Relaxed structures from a DFT study of the reaction O-H* + (O)2SiHCl* → (O)3SiH* + HCl (later ligand exchange; following O-H* + SiHCl3 → O-SiHCl2* + HCl and then O-H* + O-SiHCl2* → (O)2SiHCl* + HCl; the grafted Si is bonded to two O of the surface) on amorphous SiO2 with 4.1 OH per nm²

They can include metastable forms and reference structures, such as a clean host or a free molecule. Learned potentials proposed many of the starting structures, and made any amorphous part.

A slab (H10O60Si30), relaxed in r2SCAN+rVV10 with the first 34 atoms held:
100
Lattice="12.0481 0 0 -0.1842 12.0409 0 0 0 25" pbc="T T F"
H 6.495 8.504 6
H 1.397 2.37 6.221
H 5.891 4.253 6.189
H 11.44 11.547 6.236
O 0.269 11.59 6.618
O 0.771 2.226 6.933
O 8.161 3.645 7.092
H 10.634 4.226 7.212
Si 6.606 3.958 7.436
Si 6.571 8.685 7.449
Si 0.771 0.764 7.654
O 7.192 10.182 7.744
H 2.94 4.14 7.884
Si 9.444 3.98 8.027
O 5.941 2.668 8.148
O 7.549 7.546 8.092
O 5.076 8.57 8.086
O 2.237 0.405 8.21
O 6.488 5.182 8.481
O 9.145 0.083 8.704
O 11.695 0.874 8.784
O 9.067 5.368 8.81
O 3.884 10.753 8.875
O 9.703 2.679 8.951
Si 7.654 6.183 8.968
Si 7.948 10.878 9
Si 3.326 0.06 9.346
Si 10.2 1.178 9.301
Si 4.285 9.267 9.312
O 8.806 9.659 9.647
O 2.968 8.441 9.835
O 6.863 11.426 10.101
O 5.329 9.28 10.562
O 2.308 11.819 10.685
Si 3.028 4.292 9.332
O 3.019 5.885 9.499
O 4.473 1.167 9.667
Si 5.37 2.518 9.664
O 4.402 3.756 9.988
O 1.843 3.536 10.142
O 7.305 6.383 10.539
Si 2.84 7.03 10.595
O 6.557 2.662 10.774
O 10.409 1.091 10.892
Si 9.175 9.459 11.221
O 1.395 6.777 11.291
O 11.763 3.292 11.527
O 10.687 9.892 11.518
O 4.097 7.082 11.629
O 9.118 3.216 11.729
Si 1.326 3.275 11.656
O 8.973 7.939 11.69
Si 7.135 11.543 11.715
O 8.068 0.905 11.889
Si 10.505 2.363 11.889
Si 7.682 2.463 11.916
Si 4.962 8.435 11.934
Si 7.629 7.076 11.954
Si 1.984 0.234 12.14
O 8.166 10.372 12.106
O 1.91 1.865 12.235
O 0.33 11.669 12.313
O 6.413 8.024 12.459
O 1.737 4.531 12.621
Si 1.17 6.058 12.737
Si 11.482 10.437 12.808
O 5.942 11.581 12.827
O 4.09 9.33 12.948
O 7.865 6.102 13.219
O 11.683 6.032 13.283
O 2.692 11.574 13.293
O 10.788 1.794 13.373
O 7.237 2.759 13.444
O 0.266 9.188 13.403
O 1.975 7.061 13.739
O 10.487 11.107 13.905
Si 3.375 10.297 14.033
Si 10.427 0.594 14.396
Si 1.177 8.308 14.43
Si 5.945 11.569 14.491
O 8.822 0.711 14.595
O 9.67 7.297 14.647
Si 11.041 6.448 14.737
Si 8.129 6.735 14.718
Si 7.741 1.927 14.756
O 2.318 9.386 14.908
H 7.969 10.825 14.943
H 7.086 8.771 15.03
O 7.063 10.5 15.011
O 4.522 10.965 14.967
O 6.424 1.014 15.133
O 7.086 7.818 15.229
O 0.112 7.487 15.399
O 10.603 5.028 15.481
O 8.546 2.988 15.696
O 11.284 0.77 15.752
O 8.051 5.521 15.784
H 11.502 1.656 16.045
Si 9.187 4.438 16.149
H 9.446 4.299 17.583

A slab (H10O60Si30), relaxed in r2SCAN+rVV10 with the first 34 atoms held:
100
Lattice="12.0481 0 0 -0.1842 12.0409 0 0 0 25" pbc="T T F"
H 6.495 8.504 6
H 1.397 2.37 6.221
H 5.891 4.253 6.189
H 11.44 11.547 6.236
O 0.269 11.59 6.618
O 0.771 2.226 6.933
O 8.161 3.645 7.092
H 10.634 4.226 7.212
Si 6.606 3.958 7.436
Si 6.571 8.685 7.449
Si 0.771 0.764 7.654
O 7.192 10.182 7.744
H 2.94 4.14 7.884
Si 9.444 3.98 8.027
O 5.941 2.668 8.148
O 7.549 7.546 8.092
O 5.076 8.57 8.086
O 2.237 0.405 8.21
O 6.488 5.182 8.481
O 9.145 0.083 8.704
O 11.695 0.874 8.784
O 9.067 5.368 8.81
O 3.884 10.753 8.875
O 9.703 2.679 8.951
Si 7.654 6.183 8.968
Si 7.948 10.878 9
Si 3.326 0.06 9.346
Si 10.2 1.178 9.301
Si 4.285 9.267 9.312
O 8.806 9.659 9.647
O 2.968 8.441 9.835
O 6.863 11.426 10.101
O 5.329 9.28 10.562
O 2.308 11.819 10.685
Si 3.027 4.291 9.332
O 3.02 5.884 9.498
O 4.474 1.166 9.668
Si 5.369 2.518 9.663
O 4.4 3.754 9.988
O 1.84 3.537 10.141
O 7.307 6.384 10.539
Si 2.841 7.029 10.592
O 6.56 2.665 10.769
O 10.409 1.092 10.892
Si 9.171 9.46 11.223
O 1.396 6.78 11.288
O 11.763 3.291 11.53
O 10.68 9.9 11.524
O 4.099 7.081 11.627
O 9.119 3.214 11.738
Si 1.326 3.276 11.656
O 8.973 7.941 11.692
Si 7.133 11.545 11.713
O 8.068 0.905 11.882
Si 10.506 2.361 11.893
Si 7.681 2.463 11.915
Si 4.963 8.433 11.933
Si 7.63 7.074 11.957
Si 1.984 0.237 12.139
O 8.162 10.373 12.109
O 1.915 1.866 12.232
O 0.329 11.674 12.311
O 6.413 8.023 12.462
O 1.739 4.534 12.618
Si 1.171 6.059 12.732
Si 11.483 10.441 12.809
O 5.938 11.586 12.824
O 4.089 9.328 12.948
O 7.868 6.1 13.22
O 11.684 6.044 13.276
O 2.689 11.572 13.293
O 10.794 1.788 13.374
O 7.223 2.751 13.438
O 0.271 9.192 13.398
O 1.979 7.061 13.735
O 10.504 11.109 13.926
Si 3.374 10.296 14.031
Si 10.42 0.605 14.401
Si 1.178 8.306 14.423
Si 5.941 11.567 14.487
O 8.811 0.704 14.576
O 9.67 7.301 14.646
Si 11.041 6.448 14.733
Si 8.134 6.724 14.724
Si 7.733 1.924 14.752
O 2.314 9.389 14.909
H 7.965 10.797 14.871
H 7.075 8.751 15.025
O 7.058 10.49 14.996
O 4.519 10.962 14.968
O 6.419 1.009 15.136
O 7.087 7.802 15.24
O 0.111 7.495 15.395
O 10.61 5.03 15.468
O 8.534 2.983 15.688
O 11.247 0.929 15.751
O 8.069 5.511 15.788
Si 9.207 4.419 16.143
H 11.392 0.227 16.387
H 9.469 4.278 17.574

A slab (H10O60Si30), relaxed in r2SCAN+rVV10 with the first 34 atoms held:
100
Lattice="12.0481 0 0 -0.1842 12.0409 0 0 0 25" pbc="T T F"
H 6.495 8.504 6
H 1.397 2.37 6.221
H 5.891 4.253 6.189
H 11.44 11.547 6.236
O 0.269 11.59 6.618
O 0.771 2.226 6.933
O 8.161 3.645 7.092
H 10.634 4.226 7.212
Si 6.606 3.958 7.436
Si 6.571 8.685 7.449
Si 0.771 0.764 7.654
O 7.192 10.182 7.744
H 2.94 4.14 7.884
Si 9.444 3.98 8.027
O 5.941 2.668 8.148
O 7.549 7.546 8.092
O 5.076 8.57 8.086
O 2.237 0.405 8.21
O 6.488 5.182 8.481
O 9.145 0.083 8.704
O 11.695 0.874 8.784
O 9.067 5.368 8.81
O 3.884 10.753 8.875
O 9.703 2.679 8.951
Si 7.654 6.183 8.968
Si 7.948 10.878 9
Si 3.326 0.06 9.346
Si 10.2 1.178 9.301
Si 4.285 9.267 9.312
O 8.806 9.659 9.647
O 2.968 8.441 9.835
O 6.863 11.426 10.101
O 5.329 9.28 10.562
O 2.308 11.819 10.685
Si 3.03 4.304 9.312
O 3.059 5.901 9.413
O 4.46 1.166 9.65
Si 5.346 2.514 9.651
O 4.386 3.754 9.986
O 1.818 3.594 10.113
O 7.337 6.433 10.529
Si 2.852 7.009 10.536
O 6.507 2.602 10.77
O 10.329 1.119 10.892
O 1.375 6.743 11.161
Si 9.116 9.523 11.277
O 11.709 3.348 11.412
Si 1.277 3.321 11.614
O 4.112 7.019 11.571
O 8.974 3.239 11.653
O 8.997 7.986 11.75
Si 7.024 11.527 11.714
Si 10.407 2.472 11.781
O 10.49 10.178 11.796
Si 4.978 8.369 11.914
Si 7.576 2.459 11.966
Si 7.696 7.04 11.975
Si 1.974 0.273 12.133
O 7.933 0.883 12.058
O 7.993 10.318 12.118
O 1.891 1.915 12.182
O 0.3 11.794 12.403
O 6.395 7.865 12.528
O 1.686 4.58 12.588
Si 1.134 6.122 12.641
O 5.754 11.427 12.709
O 4.019 9.23 12.884
O 8.074 5.884 13.041
Si 11.32 10.76 13.066
O 2.711 11.573 13.248
O 10.656 2 13.271
O 11.677 6.079 13.253
O 7.045 2.881 13.436
O 1.848 7.267 13.56
O -0.01 9.438 13.681
Si 3.339 10.243 13.954
O 10.509 11.63 14.236
Si 1.06 8.439 14.4
Si 5.854 11.409 14.37
Si 10.217 1.146 14.541
Si 8.584 5.587 14.546
O 8.624 1.149 14.809
Si 7.228 2.022 14.829
O 9.254 4.117 14.805
H 7.969 10.832 14.804
O 6.08 0.891 14.873
Si 11.332 6.277 14.851
O 9.755 6.649 14.942
O 2.249 9.435 14.862
O 7.074 10.496 14.904
O 4.505 10.738 14.938
O 0.173 7.521 15.433
H 6.662 6.333 15.475
O 11.593 4.848 15.608
O 7.332 5.654 15.583
O 10.853 2.118 15.715
Si 10.44 3.702 15.896
O 7.053 2.919 16.143
H 7.045 3.884 16.076
H 9.972 3.865 17.274

A slab (H10O60Si30), relaxed in r2SCAN+rVV10 with the first 34 atoms held:
100
Lattice="12.0481 0 0 -0.1842 12.0409 0 0 0 25" pbc="T T F"
H 6.495 8.504 6
H 1.397 2.37 6.221
H 5.891 4.253 6.189
H 11.44 11.547 6.236
O 0.269 11.59 6.618
O 0.771 2.226 6.933
O 8.161 3.645 7.092
H 10.634 4.226 7.212
Si 6.606 3.958 7.436
Si 6.571 8.685 7.449
Si 0.771 0.764 7.654
O 7.192 10.182 7.744
H 2.94 4.14 7.884
Si 9.444 3.98 8.027
O 5.941 2.668 8.148
O 7.549 7.546 8.092
O 5.076 8.57 8.086
O 2.237 0.405 8.21
O 6.488 5.182 8.481
O 9.145 0.083 8.704
O 11.695 0.874 8.784
O 9.067 5.368 8.81
O 3.884 10.753 8.875
O 9.703 2.679 8.951
Si 7.654 6.183 8.968
Si 7.948 10.878 9
Si 3.326 0.06 9.346
Si 10.2 1.178 9.301
Si 4.285 9.267 9.312
O 8.806 9.659 9.647
O 2.968 8.441 9.835
O 6.863 11.426 10.101
O 5.329 9.28 10.562
O 2.308 11.819 10.685
Si 3.014 4.291 9.337
O 2.999 5.883 9.516
O 4.473 1.166 9.666
Si 5.366 2.519 9.667
O 4.392 3.754 9.985
O 1.826 3.539 10.15
O 7.292 6.411 10.531
Si 2.841 7.034 10.609
O 6.534 2.657 10.805
O 10.417 1.073 10.889
Si 9.205 9.464 11.211
O 1.41 6.79 11.336
O 10.724 9.881 11.495
O 11.757 3.275 11.572
O 4.113 7.085 11.629
O 9.108 3.181 11.699
Si 1.324 3.275 11.67
O 8.993 7.946 11.67
Si 7.146 11.523 11.717
O 8.067 0.887 11.885
Si 10.497 2.333 11.9
Si 7.676 2.44 11.931
Si 7.629 7.119 11.935
Si 4.962 8.446 11.936
Si 1.999 0.237 12.145
O 8.204 10.375 12.103
O 1.921 1.866 12.238
O 0.352 11.661 12.325
O 6.424 8.074 12.463
O 1.747 4.529 12.633
Si 1.195 6.058 12.78
Si 11.523 10.405 12.792
O 5.969 11.542 12.848
O 4.075 9.332 12.944
O 7.856 6.156 13.195
O 2.72 11.591 13.295
O 10.758 1.736 13.379
O 11.722 6.035 13.361
O 0.316 9.155 13.37
O 7.278 2.701 13.486
H 9.44 4.16 13.775
O 2.012 7.05 13.786
O 10.527 11.044 13.905
Si 3.382 10.304 14.036
Si 10.43 0.519 14.398
Si 1.21 8.314 14.445
Si 5.966 11.516 14.51
O 8.82 0.599 14.584
Si 8.146 6.73 14.711
O 9.698 7.274 14.666
Si 7.774 1.835 14.789
Si 11.096 6.467 14.824
O 2.328 9.408 14.922
O 7.064 10.428 15.033
H 7.974 10.74 14.96
O 4.534 10.941 14.981
H 7.079 8.723 15.134
O 6.447 0.953 15.173
Si 9.258 4.316 15.21
O 7.107 7.764 15.312
O 0.146 7.54 15.447
O 10.703 5.064 15.637
O 8.117 5.389 15.622
O 8.634 2.872 15.746
O 11.264 0.696 15.766
H 11.235 1.534 16.231
